Relaxed crystal structures

Mo3Ge2 (P63/mmc), relaxed in r2SCAN:
{"group": "P6_3/mmc", "cell": {"a": 3.053, "c": 19.457}, "sites": [["Mo", "2c", "1/3", "2/3", 0.25], ["Mo", "4f", "1/3", "2/3", 0.051], ["Ge", "4e", 0, 0, 0.152]]}

Mo3Ge2 (P4/mbm), relaxed in r2SCAN:
{"group": "P4/mbm", "cell": {"a": 6.805, "c": 3.29}, "sites": [["Mo", "2a", 0, 0, 0], ["Mo", "4h", 0.1558, 0.6558, 0.5], ["Ge", "4g", 0.3585, 0.8585, 0]]}

Mo3Ge2 (I4/mcm), relaxed in r2SCAN:
{"group": "I4/mcm", "cell": {"a": 9.864, "c": 24.722}, "sites": [["Mo", "16k", 0.0783, 0.2303, 0], ["Mo", "32m", 0.0724, 0.227, 0.1997], ["Mo", "32m", 0.0786, 0.2305, 0.4008], ["Mo", "8g", 0, 0.5, 0.0501], ["Mo", "8g", 0, 0.5, 0.1527], ["Ge", "4b", 0, 0.5, 0.25], ["Ge", "4a", 0, 0, 0.25], ["Ge", "8f", 0, 0, 0.0498], ["Ge", "8f", 0, 0, 0.1494], ["Ge", "8h", 0.1672, 0.6672, 0], ["Ge", "16l", 0.1712, 0.6712, 0.2004], ["Ge", "16l", 0.1667, 0.6667, 0.3991]]}

Mo5Ge3 (I4/mcm), no spin, relaxed in r2SCAN:
{"group": "I4/mcm", "cell": {"a": 9.847, "c": 4.958}, "sites": [["Mo", "16k", 0.0775, 0.23, 0], ["Mo", "4b", 0, 0.5, 0.25], ["Ge", "4a", 0, 0, 0.25], ["Ge", "8h", 0.1678, 0.6678, 0]]}

Mo3Ge2 (I4/mmm), relaxed in r2SCAN:
{"group": "I4/mmm", "cell": {"a": 3.261, "c": 14.381}, "sites": [["Mo", "2a", 0, 0, 0], ["Mo", "4e", 0, 0, 0.3922], ["Ge", "4e", 0, 0, 0.1963]]}

Mo3Ge2 (Cmme), relaxed in r2SCAN:
{"group": "Cmme", "cell": {"a": 4.973, "b": 13.987, "c": 21.767}, "sites": [["Mo", "4e", 0.25, 0.25, 0], ["Mo", "8m", 0, 0.0775, 0.0881], ["Mo", "8m", 0, 0.0768, 0.5981], ["Mo", "8m", 0, 0.0767, 0.7217], ["Mo", "8m", 0, 0.1526, 0.4509], ["Mo", "8m", 0, 0.16, 0.2272], ["Mo", "8m", 0, 0.1595, 0.864], ["Mo", "8n", 0.2476, 0.25, 0.3421], ["Ge", "4b", 0.25, 0, 0.5], ["Ge", "4g", 0, 0.25, 0.1171], ["Ge", "4g", 0, 0.25, 0.5514], ["Ge", "4g", 0, 0.25, 0.763], ["Ge", "8l", 0.25, 0, 0.1821], ["Ge", "8m", 0, 0.0819, 0.339], ["Ge", "8m", 0, 0.0846, 0.9705]]}

Mo3Ge2 (P321), relaxed in r2SCAN:
{"group": "P321", "cell": {"a": 6.935, "c": 25.758}, "sites": [["Mo", "3e", 0.2506, 0, 0], ["Mo", "6g", 0.0823, 0.6664, 0.0556], ["Mo", "6g", 0.9163, 0.3338, 0.1113], ["Mo", "6g", 0.7506, 0.0004, 0.1669], ["Mo", "6g", 0.5813, 0.667, 0.2222], ["Mo", "6g", 0.4081, 0.3256, 0.2766], ["Mo", "6g", 0.2337, -0.019, 0.3346], ["Ge", "2d", "2/3", "1/3", 0.0276], ["Ge", "2c", 0, 0, 0.0833], ["Ge", "2d", "1/3", "2/3", 0.1388], ["Ge", "2d", "2/3", "1/3", 0.1953], ["Ge", "2c", 0, 0, 0.2505], ["Ge", "2d", "1/3", "2/3", 0.3068], ["Ge", "2d", "2/3", "1/3", 0.3502], ["Ge", "6g", -0.0027, 0.6826, 0.4095], ["Ge", "6g", 0.3491, -0.0004, 0.448]]}

Mo3Ge2 (I4/m), relaxed in r2SCAN:
{"group": "I4/m", "cell": {"a": 22.059, "c": 4.964}, "sites": [["Mo", "8h", 0.0773, 0.0761, 0], ["Mo", "8h", 0.4766, 0.8763, 0], ["Mo", "8h", 0.8746, 0.6782, 0], ["Mo", "8h", 0.2767, 0.4761, 0], ["Mo", "8h", 0.6767, 0.2768, 0], ["Mo", "8h", 0.3148, 0.2073, 0], ["Mo", "8h", 0.718, 0.0062, 0], ["Mo", "8h", 0.1151, 0.8074, 0], ["Mo", "8h", 0.5151, 0.6075, 0], ["Mo", "8h", 0.915, 0.4069, 0], ["Mo", "16i", 0.0999, 0.1997, 0.2498], ["Ge", "4d", 0, 0.5, 0.25], ["Ge", "4e", 0, 0, 0.2504], ["Ge", "16i", 0.3998, 0.8, 0.2499], ["Ge", "8h", 0.2011, 0.233, 0], ["Ge", "8h", 0.6056, 0.0352, 0], ["Ge", "8h", 0.0005, 0.8345, 0], ["Ge", "8h", 0.4009, 0.6335, 0], ["Ge", "8h", 0.8001, 0.4334, 0]]}

Mo9Ge7 (I-42m), no spin, relaxed in r2SCAN:
{"group": "I-42m", "cell": {"a": 9.895, "c": 4.917}, "sites": [["Mo", "2a", 0, 0, 0], ["Ge", "2b", 0, 0, 0.5], ["Ge", "4c", 0, 0.5, 0], ["Ge", "8i", 0.1712, 0.1712, 0.7662], ["Mo", "16j", 0.0726, 0.7275, 0.7415]]}

Mo3Ge2 (P4132), relaxed in r2SCAN:
{"group": "P4_132", "cell": {"a": 6.746}, "sites": [["Mo", "12d", 0.125, 0.1844, 0.4344], ["Ge", "8c", 0.0447, 0.0447, 0.0447]]}

Mo3Ge2 (C2/m), relaxed in r2SCAN:
{"group": "C2/m", "cell": {"a": 13.903, "b": 4.965, "c": 49.26, "beta": 134.65}, "sites": [["Ge", "4i", 0.2327, 0, 0.0591], ["Mo", "4i", 0.276, 0, 0.2713], ["Mo", "4i", 0.2709, 0, 0.4697], ["Mo", "4i", 0.2656, 0, 0.6682], ["Mo", "4i", 0.2576, 0, 0.8677], ["Mo", "4i", 0.0797, 0, 0.0716], ["Mo", "4i", 0.0829, 0, 0.2706], ["Mo", "4i", 0.0781, 0, 0.4697], ["Mo", "4i", 0.0728, 0, 0.6685], ["Mo", "4i", 0.0625, 0, 0.8653], ["Mo", "4i", 0.4198, 0, 0.0382], ["Mo", "4i", 0.4291, 0, 0.2399], ["Mo", "4i", 0.4238, 0, 0.4389], ["Mo", "4i", 0.4191, 0, 0.6377], ["Mo", "4i", 0.4168, 0, 0.8372], ["Mo", "4i", 0.7792, 0, 0.0449], ["Mo", "4i", 0.7781, 0, 0.2405], ["Mo", "4i", 0.7715, 0, 0.4388], ["Mo", "4i", 0.767, 0, 0.6378], ["Mo", "4i", 0.7594, 0, 0.8363], ["Mo", "4g", 0, 0.2508, 0], ["Mo", "8j", 0.0081, 0.2511, 0.2017], ["Mo", "8j", 0.0025, 0.2502, 0.4006], ["Ge", "4i", 0.1652, 0, 0.9959], ["Ge", "4i", 0.1783, 0, 0.2026], ["Ge", "4i", 0.1702, 0, 0.4006], ["Ge", "4i", 0.1653, 0, 0.5994], ["Ge", "4i", 0.1618, 0, 0.7989], ["Ge", "4i", 0.6651, 0, 0.0684], ["Ge", "4i", 0.6737, 0, 0.2685], ["Ge", "4i", 0.6686, 0, 0.4673], ["Ge", "4i", 0.6635, 0, 0.666], ["Ge", "4i", 0.6613, 0, 0.8668], ["Ge", "8j", 0.5065, 0.2473, 0.1023], ["Ge", "8j", 0.5049, 0.2499, 0.3011], ["Ge", "4h", 0, 0.25, 0.5]]}

Mo3Ge2 (C2/m), relaxed in r2SCAN:
{"group": "C2/m", "cell": {"a": 14.073, "b": 5.113, "c": 9.293, "beta": 114}, "sites": [["Mo", "4i", 0.1861, 0, 0.1218], ["Mo", "4i", 1.0007, 0, 0.2519], ["Mo", "4i", 0.3698, 0, 0.0975], ["Mo", "4i", 0.6536, 0, 0.258], ["Mo", "8j", 0.3679, 0.2521, 0.4046], ["Ge", "4i", 0.7966, 0, 0.1409], ["Ge", "4i", 0.2044, 0, 0.4099], ["Ge", "4i", 0.5127, 0, 0.3561], ["Ge", "4g", 0, 0.2491, 0]]}

Mo3Ge2 (P-1), relaxed in r2SCAN:
{"group": "P-1", "cell": {"a": 10.2, "b": 14.28, "c": 24.897, "alpha": 29.32, "beta": 42.92, "gamma": 50.19}, "sites": [["Ge", "2i", 0.1698, 0.2937, 0.8019], ["Mo", "2i", 0.1954, 0.3478, 0.9682], ["Mo", "2i", 0.1884, 0.348, 0.1703], ["Mo", "2i", 0.1867, 0.3468, 0.3702], ["Mo", "2i", 0.194, 0.3497, 0.5655], ["Mo", "2i", 0.8073, 0.3523, 0.8815], ["Mo", "2i", 0.8061, 0.3477, 0.0852], ["Mo", "2i", 0.8043, 0.3422, 0.2861], ["Mo", "2i", 0.8023, 0.3438, 0.4896], ["Mo", "2i", 0.8054, 0.3483, 0.6826], ["Mo", "2i", 0.3414, 0.2031, 0.8924], ["Mo", "2i", 0.3403, 0.2037, 0.0959], ["Mo", "2i", 0.3452, 0.1928, 0.2999], ["Mo", "2i", 0.3457, 0.1921, 0.4999], ["Mo", "2i", 0.3394, 0.2036, 0.7004], ["Mo", "2i", 0.651, 0.1942, 0.1087], ["Mo", "2i", 0.6512, 0.1895, 0.3095], ["Mo", "2i", 0.6514, 0.1928, 0.5082], ["Mo", "2i", 0.6511, 0.1875, 0.7109], ["Mo", "2i", 0.65, 0.1937, 0.9074], ["Mo", "2i", 0, 0.0002, 0.0512], ["Mo", "2i", 0.0021, 0.0006, 0.1503], ["Mo", "2i", 0.0017, 0.0014, 0.2493], ["Mo", "2i", 0.0009, 0.0014, 0.349], ["Mo", "2i", 0.0021, 0.0008, 0.4489], ["Ge", "2i", 0.345, 0.9808, 0.9063], ["Ge", "2i", 0.3398, -0.0002, 0.0979], ["Ge", "2i", 0.3405, 0.0014, 0.2969], ["Ge", "2i", 0.335, 0.0026, 0.4974], ["Ge", "2i", 0.3345, 0.0015, 0.6999], ["Ge", "2i", -0.0037, 0.3369, 0.937], ["Ge", "2i", -0.0039, 0.3377, 0.1322], ["Ge", "2i", -0.0087, 0.3381, 0.334], ["Ge", "2i", -0.0008, 0.3354, 0.5327], ["Ge", "2i", -0.0046, 0.3368, 0.728], ["Ge", "2i", 0.4979, 0.4996, 0.0507], ["Ge", "2i", 0.4958, 0.4973, 0.1529], ["Ge", "2i", 0.498, 0.4991, 0.2512], ["Ge", "2i", 0.5067, 0.4974, 0.3497], ["Ge", "2i", 0.5057, 0.496, 0.4501]]}

Mo3Ge2 (Pnma), relaxed in r2SCAN:
{"group": "Pnma", "cell": {"a": 10.058, "b": 3.288, "c": 9.553}, "sites": [["Mo", "4c", 0.0364, 0.25, 0.1166], ["Mo", "4c", 0.3871, 0.25, 0.0864], ["Mo", "4c", 0.1768, 0.25, 0.8106], ["Ge", "4c", 0.2898, 0.25, 0.512], ["Ge", "4c", 0.434, 0.25, 0.8251]]}

Mo3Ge2 (P-1), relaxed in r2SCAN:
{"group": "P-1", "cell": {"a": 7.315, "b": 7.351, "c": 9.744, "alpha": 70.78, "beta": 70.49, "gamma": 83.68}, "sites": [["Mo", "2i", 0.0013, 0.4987, 0.3724], ["Mo", "2i", 0.1858, 0.1495, 0.5416], ["Mo", "2i", 0.186, 0.8477, 0.3668], ["Mo", "2i", 0.1897, 0.8613, 0.8604], ["Mo", "2i", 0.1914, 0.141, 0.0417], ["Mo", "2i", 0.3434, 0.6922, 0.6159], ["Mo", "2i", 0.3453, 0.3067, 0.7117], ["Mo", "2i", 0.3576, 0.3179, 0.2064], ["Mo", "2i", 0.3586, 0.6842, 0.113], ["Ge", "2i", 0.0064, 0.1834, 0.314], ["Ge", "2i", 0.0055, 0.8073, 0.1549], ["Ge", "2i", 0.2818, 0.5009, 0.9283], ["Ge", "2i", 0.3344, 0.499, 0.4168], ["Ge", "2i", 0.496, 0.9992, 0.3771], ["Ge", "2i", 0.4971, 0.9993, 0.127]]}

Mo3Ge2 (I-42m), no spin, relaxed in r2SCAN:
{"group": "I-42m", "cell": {"a": 9.74, "c": 4.913}, "sites": [["Mo", "2a", 0, 0, 0], ["Ge", "4c", 0, 0.5, 0], ["Ge", "8i", 0.1534, 0.1534, 0.7104], ["Mo", "16j", 0.0813, 0.7299, 0.7609]]}
